Orthorhombic CdMg4SeTe4 from first principles

This crystal was derived from CdZn4SeTe4 (Imm2; itself a constructed crystal) by replacing Zn by Mg.

The DFT code relaxed the cell in r2SCAN, with the DFT code's soft PAW datasets, plane waves to 500 eV, Gaussian smearing of 0.02 eV. A copy was also relaxed with the hybrid HSE06, PBEsol and the machine-learned potential SevenNet-l3i5.

Computing times, on virtual CPUs of a shared AMD EPYC server
Method | k-points | One run
r2SCAN | 6×6×6 | 2.8 min on 1 CPU
PBEsol | 6×6×6 | 1.7 min on 1 CPU
r2SCAN+rVV10 | 6×6×6 | 61 s on 2 CPUs
r2SCANh | 4×4×4 | 2.5 min on 6 CPUs
HSE06 | 4×4×4 | 86 s on 4 CPUs
SevenNet-l3i5 | n/a | under 1 s on 1 CPU
One run is the wall time to compute the 10-atom cell from scratch, at fixed geometry with those k-points, plus any analysis of its bands, orbitals and charges, which differs between methods. Semilocal runs correct the energies, forces and stresses of r2SCANh and HSE06 for a coarse k-mesh, and a single run's time leaves them out.

Spin-orbit coupling is left out of the properties listed below, though the crystal holds Te. The HSE06 k-mesh is coarse, which can put its gap about 0.1 eV off.

Property | r2SCAN | HSE06 | PBEsol | SevenNet-l3i5
Band gap (eV) | 2.34 | 2.65 | 1.72 | n/a
Formation energy (eV/atom) | −1.015 | −1.001 | −0.787 | −0.844
Volume per atom (Å³) | 32.57 | 32.58 | 32.07 | 33.43
Bulk modulus (GPa) | 40 | n/a | 39 | 32
Harmonic-mean electron mass (m_e) | 0.211 | 0.191 | n/a | n/a
Harmonic-mean hole mass (m_e) | 0.49 | 0.48 | n/a | n/a

In r2SCAN the gap is direct; the valence edge is mainly Te p.

At 0 K, PBEsol finds no imaginary vibration at the zone centre.

data_CdMg4SeTe4
_symmetry_space_group_name_H-M 'Imm2'
_symmetry_Int_Tables_number 44
_cell_length_a 4.524
_cell_length_b 22.605
_cell_length_c 6.369
_cell_angle_alpha 90
_cell_angle_beta 90
_cell_angle_gamma 90
loop_
_atom_site_label
_atom_site_fract_x
_atom_site_fract_y
_atom_site_fract_z
Mg1 0 0.2007 0.0305
Mg2 0 0.4068 0.0343
Se1 0 0.5 0.268
Cd1 0 0 0.003
Te1 0 0.0986 0.2777
Te2 0 0.3029 0.2755

Cd has 2 Se at 2.71 and 2 Te at 2.83 Å.